Relaxed structures from a DFT study of interstitial Ga inside the layer in free-standing monolayer GaSe

They can include metastable forms and reference structures, such as a clean host or a free molecule. Learned potentials proposed many of the starting structures, and made any amorphous part.

A slab (Ga73Se72, charge -1), relaxed in rev-vdW-DF2:
145
Lattice="22.7553 0 0 -11.3777 19.7067 0 0 0 21" pbc="T T F"
Se -1.93 5.666 7.966
Se -7.436 15.203 7.964
Se 7.558 15.302 8.043
Se 5.652 18.603 8.042
Se 3.736 2.158 8.142
Se 7.556 2.18 8.101
Se 11.356 2.188 8.093
Se 15.146 2.19 8.088
Se 18.927 2.238 8.099
Se -0.063 2.27 8.106
Se 1.888 5.481 8.116
Se 5.665 5.455 8.102
Se 9.463 5.464 8.096
Se 13.26 5.472 8.091
Se 17.051 5.503 8.085
Se 7.573 8.741 8.093
Se 11.368 8.748 8.09
Se -3.804 8.801 8.077
Se 0.017 8.798 8.09
Se 3.791 8.763 8.087
Se 15.167 8.758 8.081
Se -5.658 12.013 8.077
Se 5.687 12.033 8.093
Se 9.469 12.023 8.088
Se 13.291 12.017 8.084
Se -1.877 12.054 8.084
Se 1.909 12.057 8.087
Se -3.75 15.322 8.09
Se 0.018 15.331 8.087
Se 3.8 15.333 8.103
Se 11.401 15.276 8.1
Se -9.443 18.518 8.105
Se -5.687 18.602 8.116
Se -1.893 18.609 8.087
Se 1.886 18.616 8.093
Se 9.498 18.624 8.186
Ga -1.932 3.515 9.178
Ga -9.298 16.278 9.178
Ga 18.902 0.011 9.288
Ga 1.819 3.271 9.299
Ga 5.643 3.259 9.281
Ga 9.454 3.273 9.273
Ga 13.257 3.28 9.268
Ga 17.037 3.309 9.258
Ga -3.808 6.624 9.255
Ga -0.014 6.602 9.253
Ga 3.778 6.577 9.275
Ga 7.562 6.552 9.273
Ga 11.363 6.561 9.27
Ga 15.157 6.577 9.265
Ga 5.683 9.848 9.271
Ga 9.469 9.842 9.268
Ga 13.274 9.84 9.264
Ga -1.894 9.869 9.263
Ga 1.911 9.875 9.272
Ga 17.063 9.852 9.273
Ga -7.545 13.098 9.255
Ga -3.778 13.132 9.263
Ga 0.015 13.147 9.269
Ga 3.801 13.143 9.273
Ga 7.58 13.145 9.264
Ga 11.384 13.102 9.258
Ga -5.667 16.393 9.253
Ga -1.871 16.425 9.272
Ga 1.905 16.428 9.273
Ga 5.71 16.436 9.264
Ga 9.459 16.368 9.287
Ga -7.635 19.647 9.298
Ga -3.793 19.691 9.275
Ga -0.008 19.705 9.271
Ga 3.795 19.699 9.264
Ga 21.512 0.921 9.979
Ga 11.555 18.17 9.979
Ga 18.982 0.018 11.741
Ga 5.667 3.271 11.738
Ga 9.465 3.275 11.731
Ga 13.265 3.28 11.725
Ga 17.047 3.299 11.712
Ga 20.843 3.296 11.662
Ga -3.783 6.583 11.717
Ga -0.033 6.573 11.719
Ga 3.788 6.585 11.729
Ga 7.569 6.558 11.731
Ga 11.368 6.563 11.727
Ga 15.164 6.574 11.721
Ga 9.473 9.847 11.725
Ga 13.275 9.845 11.721
Ga -1.897 9.862 11.721
Ga 1.904 9.865 11.728
Ga 5.687 9.855 11.728
Ga 17.063 9.852 11.726
Ga -7.568 13.139 11.717
Ga -3.786 13.132 11.72
Ga 0.01 13.144 11.727
Ga 3.801 13.142 11.729
Ga 11.382 13.113 11.712
Ga 7.587 13.159 11.727
Ga -5.702 16.39 11.719
Ga -1.882 16.422 11.728
Ga 1.905 16.427 11.729
Ga 5.72 16.441 11.735
Ga 9.507 16.428 11.74
Ga 13.275 16.403 11.66
Ga -3.78 19.694 11.729
Ga 0.001 19.703 11.728
Ga 3.813 19.697 11.727
Ga 1.872 3.3 11.759
Ga -7.583 19.676 11.758
Ga 0.089 0.05 11.995
Se 3.778 2.18 12.922
Se 7.574 2.18 12.912
Se 11.368 2.188 12.905
Se 15.16 2.191 12.899
Se 18.949 2.23 12.881
Se -1.916 5.513 12.92
Se 1.889 5.515 12.901
Se 5.675 5.469 12.912
Se 9.472 5.468 12.906
Se 13.268 5.472 12.902
Se 17.062 5.492 12.89
Se -3.795 8.772 12.899
Se 0.001 8.772 12.891
Se 3.795 8.771 12.915
Se 7.579 8.75 12.905
Se 11.373 8.754 12.902
Se 15.167 8.756 12.907
Se -5.678 12.034 12.899
Se -1.887 12.048 12.901
Se 5.695 12.041 12.901
Se 9.478 12.033 12.898
Se 13.288 12.03 12.889
Se 1.903 12.052 12.91
Se -7.561 15.29 12.92
Se -3.78 15.321 12.89
Se 0.011 15.328 12.91
Se 3.804 15.334 12.892
Se 7.574 15.314 12.939
Se 11.406 15.295 12.881
Se -5.657 18.583 12.9
Se -1.884 18.607 12.915
Se 1.899 18.618 12.901
Se 5.672 18.608 12.94
Se -0.028 2.346 13.035
Se -9.359 18.508 13.036
Se 9.441 18.587 12.986
